Relaxed surfaces of ReTi3Sc4N8 (R-3m)

Miller indices refer to the conventional cell with roughly a = 6.1 Å, c = 15.1 Å. A slab's termination, or an adsorbate's site, needn't be the most stable one. Unless it was free, the lattice is the bulk crystal's, which may come from another functional.

A (01-12) slab (16 N, 2 Re, 8 Sc and 6 Ti atoms), relaxed in RPBE with the first 16 atoms held:
32
Lattice="6.2008 0 0 0 6.2205 0 0 0 21.5697" pbc="T T F"
N 1.577 1.559 9.64
N 4.624 1.559 9.64
Re 0 0.039 9.684
Ti 3.1 0.039 9.684
Sc 0 3.15 9.684
Sc 3.1 3.15 9.684
N 1.577 4.741 9.728
N 4.624 4.741 9.728
N 3.1 6.215 11.842
Sc 1.55 1.604 11.88
Sc 4.651 1.604 11.88
N 0 3.214 11.918
N 3.1 3.222 11.886
Ti 1.55 4.715 11.88
Ti 4.651 4.715 11.88
N 0 6.207 11.873
N 0 0.067 7.379
N 3.1 0.074 7.537
N 0 3.028 7.484
N 3.1 3.038 7.47
Sc 1.54 4.689 7.531
Sc 4.661 4.689 7.531
Ti 1.514 1.521 7.664
Ti 4.687 1.521 7.664
Ti 0 3.19 13.936
Re 3.1 3.265 13.872
Sc 0 0.052 14.057
Sc 3.1 0.076 14.067
N 1.538 1.73 14.129
N 4.662 1.73 14.129
N 1.534 4.702 14.119
N 4.667 4.702 14.119

A (01-12) slab (16 N, 2 Re, 8 Sc and 6 Ti atoms), relaxed in RPBE with the first 16 atoms held:
32
Lattice="6.2008 0 0 0 6.2205 0 0 0 21.5697" pbc="T T F"
N 1.538 1.73 6.19
N 4.662 1.73 6.19
N 1.534 4.702 6.201
N 4.667 4.702 6.201
Sc 0 0.052 6.263
Sc 3.1 0.076 6.252
Ti 0 3.19 6.384
Re 3.1 3.265 6.448
Sc 1.55 1.604 8.44
Sc 4.651 1.604 8.44
N 0 3.214 8.401
N 3.1 3.222 8.433
Ti 1.55 4.715 8.44
Ti 4.651 4.715 8.44
N 0 6.207 8.446
N 3.1 6.215 8.478
Ti 3.1 0.02 10.612
Sc 0 3.221 10.618
Sc 3.1 3.186 10.617
N 1.559 4.788 10.649
N 4.642 4.788 10.649
N 1.573 1.592 10.675
N 4.628 1.592 10.675
Re 0 0.114 10.808
Ti 1.509 1.549 12.659
Ti 4.692 1.549 12.659
N 3.1 0.107 12.785
N 0 3.063 12.841
Sc 1.544 4.713 12.83
Sc 4.657 4.713 12.83
N 3.1 3.075 12.855
N 0 0.099 13.031

A (01-12) slab with CO added as an adsorbate (1 C, 16 N, 1 O, 2 Re, 8 Sc and 6 Ti atoms), relaxed in RPBE with the first 16 atoms held:
34
Lattice="6.2008 0 0 0 6.2205 0 0 0 21.5697" pbc="T T F"
N 0 0.067 6.129
N 0 3.028 6.234
N 3.1 3.038 6.22
N 3.1 0.074 6.287
Sc 1.54 4.689 6.281
Sc 4.661 4.689 6.281
Ti 1.514 1.521 6.414
Ti 4.687 1.521 6.414
Re 0 0.039 8.434
Ti 3.1 0.039 8.434
N 1.577 1.559 8.39
N 4.624 1.559 8.39
Sc 0 3.15 8.434
Sc 3.1 3.15 8.434
N 1.577 4.741 8.478
N 4.624 4.741 8.478
Sc 1.56 1.562 10.639
Sc 4.641 1.562 10.638
N 3.101 3.199 10.611
N 0 6.158 10.647
N 0 3.176 10.714
Ti 1.593 4.678 10.694
Ti 4.608 4.679 10.693
N 3.101 6.187 10.68
Ti 0 3.126 12.709
Sc 0 0.039 12.822
N 1.499 1.629 12.847
N 4.702 1.63 12.847
N 1.507 4.667 12.783
N 4.694 4.667 12.783
Sc 3.101 0.046 12.89
Re 3.1 3.166 12.915
C 3.096 3.178 14.805
O 3.092 3.203 15.985

A (01-12) slab (16 N, 2 Re, 8 Sc and 6 Ti atoms), relaxed in RPBE with the first 16 atoms held:
32
Lattice="6.2008 0 0 0 6.2205 0 0 0 21.5697" pbc="T T F"
N 0 0.067 6.129
N 0 3.028 6.234
N 3.1 3.038 6.22
N 3.1 0.074 6.287
Sc 1.54 4.689 6.281
Sc 4.661 4.689 6.281
Ti 1.514 1.521 6.414
Ti 4.687 1.521 6.414
Re 0 0.039 8.434
Ti 3.1 0.039 8.434
N 1.577 1.559 8.39
N 4.624 1.559 8.39
Sc 0 3.15 8.434
Sc 3.1 3.15 8.434
N 1.577 4.741 8.478
N 4.624 4.741 8.478
Sc 1.539 1.515 10.603
Sc 4.662 1.516 10.603
N 3.101 3.115 10.568
N 0 3.159 10.711
Ti 1.623 4.632 10.746
Ti 4.578 4.633 10.745
N 0 6.119 10.658
N 3.101 6.181 10.67
Re 3.1 3.3 12.589
Ti 0 3.096 12.697
Sc 0 6.203 12.818
Sc 3.101 0.088 12.868
N 1.526 1.696 12.865
N 4.675 1.697 12.865
N 1.546 4.673 12.916
N 4.655 4.672 12.916
